Relaxed crystal structures

VO(AsO4) (Pnma), relaxed in r2SCAN:
{"group": "Pnma", "cell": {"a": 7.812, "b": 6.337, "c": 7.328}, "sites": [["V", "4c", 0.1714, 0.25, 0.2364], ["As", "4c", 0.3805, 0.25, 0.6184], ["O", "4c", 0.0632, 0.25, 0.0027], ["O", "4c", 0.2016, 0.25, 0.4871], ["O", "4c", 0.3627, 0.25, 0.1696], ["O", "8d", 0.1207, 0.5401, 0.2572]]}

VO(AsO4) (Cc), relaxed in r2SCAN:
{"group": "Cc", "cell": {"a": 5.373, "b": 8.971, "c": 8.585, "beta": 98.9}, "sites": [["V", "4a", 0.228, 0.917, 0.15], ["As", "4a", 0.3319, 0.7474, 0.8315], ["O", "4a", -0.0284, 0.9324, 0.035], ["O", "4a", 0.2985, 0.1077, 0.2011], ["O", "4a", 0.6264, 0.6815, 0.8103], ["O", "4a", 0.4061, -0.1821, 0.018], ["O", "4a", 0.1062, 0.625, 0.8084]]}

VO(AsO4) (Cc), relaxed in r2SCAN:
{"group": "Cc", "cell": {"a": 5.45, "b": 9.476, "c": 8.57, "beta": 92.41}, "sites": [["V", "4a", 0.228, 0.9176, 0.15], ["As", "4a", 0.3599, 0.7793, 0.8273], ["O", "4a", 0.9295, 0.995, 0.1301], ["O", "4a", 1.0308, 0.9642, -0.0192], ["O", "4a", 0.4041, 0.0484, 0.2389], ["O", "4a", 0.6599, 0.7188, 0.7802], ["O", "4a", 0.4372, 0.8318, 0.02]]}

VO(AsO4) (P1), relaxed in r2SCAN:
{"group": "P1", "cell": {"a": 5.394, "b": 9.59, "c": 8.723, "alpha": 90.54, "beta": 92.19, "gamma": 90.13}, "sites": [["V", "1a", 0.228, 0.9176, 0.15], ["V", "1a", 0.7562, 0.4019, 0.1563], ["V", "1a", 0.2168, 0.0727, 0.6459], ["V", "1a", 0.8572, 0.6084, 0.6761], ["As", "1a", 0.4341, 0.7933, 0.8353], ["As", "1a", 0.8517, 0.2915, 0.8208], ["As", "1a", 0.3632, 0.2136, 0.3318], ["As", "1a", 0.8852, 0.6972, 0.331], ["O", "1a", 0.9335, 0.9984, 0.131], ["O", "1a", 0.4477, 0.4692, 0.1363], ["O", "1a", 0.9291, -0.0172, 0.6205], ["O", "1a", 0.0367, 0.9677, 0.9847], ["O", "1a", 0.595, 0.4974, 1.0044], ["O", "1a", 0.021, 0.0309, 0.4772], ["O", "1a", 0.6134, 0.5534, 0.5888], ["O", "1a", 0.2093, 0.6854, 0.7975], ["O", "1a", 0.407, 0.0409, 0.2489], ["O", "1a", 0.9385, 0.5218, 0.2578], ["O", "1a", 0.4157, 0.9498, 0.7358], ["O", "1a", 0.9669, 0.4561, 0.771], ["O", "1a", 0.7284, 0.7414, 0.8007], ["O", "1a", 0.1378, 0.2044, 0.7712], ["O", "1a", 0.6651, 0.2748, 0.2929], ["O", "1a", 0.1619, 0.77, 0.2571], ["O", "1a", 0.4605, 0.8455, 0.0224], ["O", "1a", 0.9321, 0.3063, 0.0217], ["O", "1a", 0.4279, 0.1624, 0.5231], ["O", "1a", 1.0215, 0.6717, 0.5144]]}

VO(AsO4) (C2), relaxed in r2SCAN:
{"group": "C2", "cell": {"a": 9.618, "b": 5.403, "c": 10.483, "beta": 98.68}, "sites": [["V", "4c", 0.0878, 0.889, 0.1382], ["As", "4c", 0.4025, 0.0131, 0.2828], ["O", "2a", 0, 0.0466, 0], ["O", "4c", 0.2206, 0.0674, 0.2303], ["O", "4c", -0.0386, 0.8057, 0.236], ["O", "4c", 0.1565, 0.6443, 0.0935], ["O", "4c", 0.3842, 0.1098, 0.4488], ["O", "2b", 0, 0.7627, 0.5]]}

VO(AsO4) (C2), relaxed in r2SCAN:
{"group": "C2", "cell": {"a": 21.879, "b": 3.668, "c": 5.147, "beta": 91.34}, "sites": [["V", "4c", 0.2008, 0.98, 0.8829], ["As", "4c", 0.0601, 0.2551, 0.8506], ["O", "2a", 0, 0.0061, 0], ["O", "4c", 0.1231, -0.0025, -0.023], ["O", "4c", 0.2845, 0.9877, 0.0287], ["O", "4c", 0.1993, 0.9907, 0.5782], ["O", "4c", 0.0525, 1.0233, 0.5282], ["O", "2b", 0, 0.7974, 0.5]]}

VO(AsO4) (P1), relaxed in r2SCAN:
{"group": "P1", "cell": {"a": 6.785, "b": 5.37, "c": 8.824, "alpha": 90.82, "beta": 104.48, "gamma": 52.34}, "sites": [["V", "1a", 0.351, 0.789, 0.1268], ["V", "1a", -0.0445, 0.27, 0.6588], ["As", "1a", 0.1377, 0.4939, 0.2425], ["As", "1a", 0.5064, 0.5841, 0.8179], ["O", "1a", 0.5951, 0.5734, 0.0313], ["O", "1a", 0.0844, 0.9144, -0.002], ["O", "1a", 0.3337, 0.1131, 0.1883], ["O", "1a", 0.3779, 0.5496, 0.2815], ["O", "1a", 0.2299, 0.3278, 0.4542], ["O", "1a", 0.0384, 0.2794, 0.4395], ["O", "1a", -0.1852, 0.5555, 0.4724], ["O", "1a", 0.8656, 0.0602, 0.6212], ["O", "1a", 0.296, 1.0101, 0.7652], ["O", "1a", 0.7783, 0.5279, 0.7834]]}

VO(AsO4) (P1), relaxed in r2SCAN:
{"group": "P1", "cell": {"a": 5.342, "b": 5.477, "c": 15.229, "alpha": 74.24, "beta": 85.62, "gamma": 60.08}, "sites": [["V", "1a", 0.303, 0.801, 0.084], ["V", "1a", 0.1015, -0.0686, 0.3777], ["V", "1a", 0.2204, 0.3335, 0.6577], ["As", "1a", 0.0968, 0.3303, 0.1798], ["As", "1a", 0.5154, 0.2224, 0.4725], ["As", "1a", 1.0218, -0.1601, 0.7707], ["O", "1a", 0.5868, 0.6952, 0.0064], ["O", "1a", -0.0043, 0.9898, 0.0313], ["O", "1a", 0.3456, 0.0041, 0.1481], ["O", "1a", 0.3308, 0.4793, 0.1608], ["O", "1a", 0.1953, 0.1728, 0.2997], ["O", "1a", 0.91, -0.1314, 0.3228], ["O", "1a", 0.4093, 0.6008, 0.4332], ["O", "1a", 0.8902, 0.1013, 0.4615], ["O", "1a", 0.5237, 0.2022, 0.5921], ["O", "1a", 0.9381, 0.5184, 0.5903], ["O", "1a", 0.2136, 1.0315, 0.735], ["O", "1a", 0.2455, 0.551, 0.7198], ["O", "1a", 0.2027, -0.3526, 0.8852], ["O", "1a", 0.5097, 0.5674, 0.8848], ["O", "1a", 0.5334, 0.777, 0.9083]]}

VO(AsO4) (P1), relaxed in r2SCAN:
{"group": "P1", "cell": {"a": 5.125, "b": 4.933, "c": 8.829, "alpha": 96.22, "beta": 79.13, "gamma": 105.36}, "sites": [["V", "1a", 0.082, 0.532, 0], ["V", "1a", 0.4519, 0.1387, 0.4871], ["As", "1a", 0.0019, 0.0436, 0.2573], ["As", "1a", 0.9154, -0.0658, 0.778], ["O", "1a", 0.387, 0.7137, -0.0249], ["O", "1a", 0.0413, 0.3629, 0.1983], ["O", "1a", 0.8854, 0.7745, 0.1365], ["O", "1a", 0.2833, 0.9989, 0.3162], ["O", "1a", 0.7614, 0.0242, 0.4243], ["O", "1a", 0.0821, 0.1848, 0.9083], ["O", "1a", 0.9305, 0.621, 0.8468], ["O", "1a", 0.239, 0.9538, 0.6313], ["O", "1a", 0.5576, 0.4797, 0.5794], ["O", "1a", 0.3972, 0.4738, 0.4624]]}

VO(AsO4) (Cc), relaxed in r2SCANh:
{"group": "Cc", "cell": {"a": 5.457, "b": 9.44, "c": 8.566, "beta": 91.96}, "sites": [["V", "4a", 0.228, 0.9175, 0.15], ["As", "4a", 0.3592, 0.7797, 0.8267], ["O", "4a", 0.9315, 0.9952, 0.1319], ["O", "4a", 0.0322, 0.9655, 0.9832], ["O", "4a", 0.4024, 0.0479, 0.2385], ["O", "4a", 0.6578, 0.7194, 0.7786], ["O", "4a", 0.4349, 0.8323, 0.0185]]}
